Relaxed surfaces of Rb2VO3 (Cmce)

Miller indices refer to the conventional cell with roughly a = 5.8 Å, b = 11.8 Å, c = 13.2 Å. A slab's termination, or an adsorbate's site, needn't be the most stable one. Unless it was free, the lattice is the bulk crystal's, which may come from another functional.

A (010) slab with H added as an adsorbate (1 H, 24 O, 16 Rb and 8 V atoms, net moment 1 μB), relaxed in r2SCAN+U with the first 16 atoms held:
49
Lattice="5.8944 0 0 0 13.1494 0 0 0 26.4369" pbc="T T F"
Rb 5.887 1.733 6.799
Rb 2.941 4.85 6.797
O 2.939 1.789 7.139
O 5.889 4.797 7.137
Rb 5.888 7.679 7.497
Rb 2.941 12.055 7.497
O 2.944 7.419 7.97
O 5.891 12.315 7.971
O 1.466 9.864 8.743
O 4.413 9.869 8.747
V 2.94 2.17 8.817
V 5.888 4.414 8.815
O 1.469 3.295 9.127
O 4.418 3.288 9.121
V 2.941 8.748 9.065
V 5.889 10.985 9.066
O 5.886 5.721 9.945
O 2.939 0.867 9.952
Rb 5.887 1.084 10.39
Rb 2.941 5.501 10.383
O 2.941 8.393 10.757
O 5.89 11.34 10.763
Rb 5.888 8.344 11.186
Rb 2.941 11.36 11.233
Rb 2.936 1.797 12.713
Rb 5.885 4.802 12.692
O 5.882 1.761 13.137
O 2.937 4.821 13.118
Rb 2.938 7.711 13.533
Rb 5.886 12.027 13.566
O 5.884 7.424 13.991
O 2.933 12.285 14.08
V 5.882 2.193 14.809
V 2.936 4.432 14.797
O 1.465 3.306 15.091
O 4.407 3.308 15.094
V 5.889 8.777 15.124
O 1.535 9.857 15.095
O 4.356 9.873 15.106
V 2.936 11.061 15.315
O 2.931 5.726 15.93
O 5.88 0.92 15.966
Rb 5.886 5.481 16.327
Rb 2.933 1.222 16.435
O 2.92 11.581 16.961
O 0.002 8.176 17.093
Rb 2.958 8.217 17.115
Rb 5.874 11.659 17.168
H 0.076 8.818 17.803

A (010) slab with H added as an adsorbate (1 H, 24 O, 16 Rb and 8 V atoms, net moment 1 μB), relaxed in r2SCAN+U with the first 16 atoms held:
49
Lattice="5.8944 0 0 0 13.1494 0 0 0 26.4369" pbc="T T F"
Rb 5.887 1.733 6.799
Rb 2.941 4.85 6.797
O 2.939 1.789 7.139
O 5.889 4.797 7.137
Rb 5.888 7.679 7.497
Rb 2.941 12.055 7.497
O 2.944 7.419 7.97
O 5.891 12.315 7.971
O 1.466 9.864 8.743
O 4.413 9.869 8.747
V 2.94 2.17 8.817
V 5.888 4.414 8.815
O 1.469 3.295 9.127
O 4.418 3.288 9.121
V 2.941 8.748 9.065
V 5.889 10.985 9.066
O 2.94 0.866 9.948
O 5.886 5.715 9.955
Rb 5.888 1.095 10.42
Rb 2.942 5.487 10.407
O 2.941 8.387 10.756
O 5.891 11.338 10.76
Rb 5.889 8.376 11.192
Rb 2.942 11.366 11.208
Rb 2.942 1.818 12.708
Rb 5.888 4.775 12.698
O 5.89 1.685 13.162
O 2.94 4.78 13.179
Rb 2.942 7.665 13.512
Rb 5.889 12.047 13.516
O 5.889 7.429 13.969
O 2.942 12.278 14.036
V 5.89 2.269 14.835
O 1.464 9.847 14.823
O 4.42 9.847 14.823
V 2.942 4.441 14.881
V 5.889 8.718 15.115
V 2.942 10.956 15.148
O 4.357 3.282 15.249
O 1.528 3.281 15.255
O 2.941 5.785 15.962
O 5.89 0.862 16.335
Rb 2.944 1.067 16.363
Rb 5.889 5.487 16.427
O 5.889 8.335 16.796
O 2.942 11.311 16.833
H 5.893 1.356 17.163
Rb 2.942 8.275 17.151
Rb 5.89 11.268 17.205

A (010) slab with H added as an adsorbate (1 H, 24 O, 16 Rb and 8 V atoms, net moment 1 μB), relaxed in r2SCAN+U with the first 16 atoms held:
49
Lattice="5.8944 0 0 0 13.1494 0 0 0 26.4369" pbc="T T F"
Rb 5.887 1.733 6.799
Rb 2.941 4.85 6.797
O 2.939 1.789 7.139
O 5.889 4.797 7.137
Rb 5.888 7.679 7.497
Rb 2.941 12.055 7.497
O 2.944 7.419 7.97
O 5.891 12.315 7.971
O 1.466 9.864 8.743
O 4.413 9.869 8.747
V 2.94 2.17 8.817
V 5.888 4.414 8.815
O 1.469 3.295 9.127
O 4.418 3.288 9.121
V 2.941 8.748 9.065
V 5.889 10.985 9.066
O 5.887 5.722 9.943
O 2.94 0.866 9.952
Rb 5.888 1.091 10.4
Rb 2.942 5.495 10.391
O 2.941 8.392 10.757
O 5.89 11.341 10.762
Rb 5.89 8.345 11.185
Rb 2.942 11.359 11.224
Rb 2.941 1.79 12.726
Rb 5.889 4.804 12.698
O 5.889 1.767 13.15
O 2.941 4.811 13.12
Rb 2.943 7.706 13.533
Rb 5.887 12.033 13.56
O 5.887 7.421 13.981
O 2.942 12.284 14.041
V 5.888 2.192 14.823
V 2.941 4.431 14.802
O 1.468 3.311 15.109
O 4.414 3.311 15.108
V 5.889 8.784 15.103
O 1.534 9.867 15.053
O 4.353 9.874 15.072
V 2.939 11.069 15.282
O 2.94 5.736 15.923
O 5.888 0.914 15.977
Rb 5.887 5.483 16.342
Rb 2.941 1.236 16.476
O 2.932 11.583 16.931
Rb 2.934 8.234 17.103
O 5.893 8.204 17.082
Rb 5.887 11.654 17.149
H 5.846 8.868 17.775

A (010) slab (24 O, 16 Rb and 8 V atoms), relaxed in r2SCAN+U with the first 16 atoms held:
48
Lattice="5.8944 0 0 0 13.1494 0 0 0 26.4369" pbc="T T F"
Rb 5.887 1.733 6.799
Rb 2.941 4.85 6.797
O 2.939 1.789 7.139
O 5.889 4.797 7.137
Rb 5.888 7.679 7.497
Rb 2.941 12.055 7.497
O 2.944 7.419 7.97
O 5.891 12.315 7.971
O 1.466 9.864 8.743
O 4.413 9.869 8.747
V 2.94 2.17 8.817
V 5.888 4.414 8.815
O 1.469 3.295 9.127
O 4.418 3.288 9.121
V 2.941 8.748 9.065
V 5.889 10.985 9.066
O 2.939 0.87 9.955
O 5.886 5.714 9.953
Rb 5.888 1.093 10.408
Rb 2.942 5.489 10.407
O 2.94 8.385 10.755
O 5.89 11.347 10.757
Rb 5.888 8.38 11.204
Rb 2.942 11.352 11.204
Rb 2.939 1.807 12.725
Rb 5.888 4.775 12.726
O 5.887 1.807 13.174
O 2.941 4.771 13.173
Rb 2.94 7.667 13.519
Rb 5.887 12.063 13.52
O 5.888 7.439 13.974
O 2.941 12.286 13.977
O 1.467 9.861 14.801
O 4.412 9.86 14.801
V 5.886 2.171 14.865
V 2.94 4.408 14.864
V 5.887 8.741 15.112
V 2.94 10.984 15.112
O 1.467 3.289 15.182
O 4.413 3.289 15.186
O 5.887 0.842 15.959
O 2.94 5.737 15.958
Rb 2.939 1.1 16.431
Rb 5.888 5.478 16.431
O 5.887 8.361 16.79
O 2.94 11.362 16.79
Rb 2.94 8.304 17.132
Rb 5.887 11.422 17.13
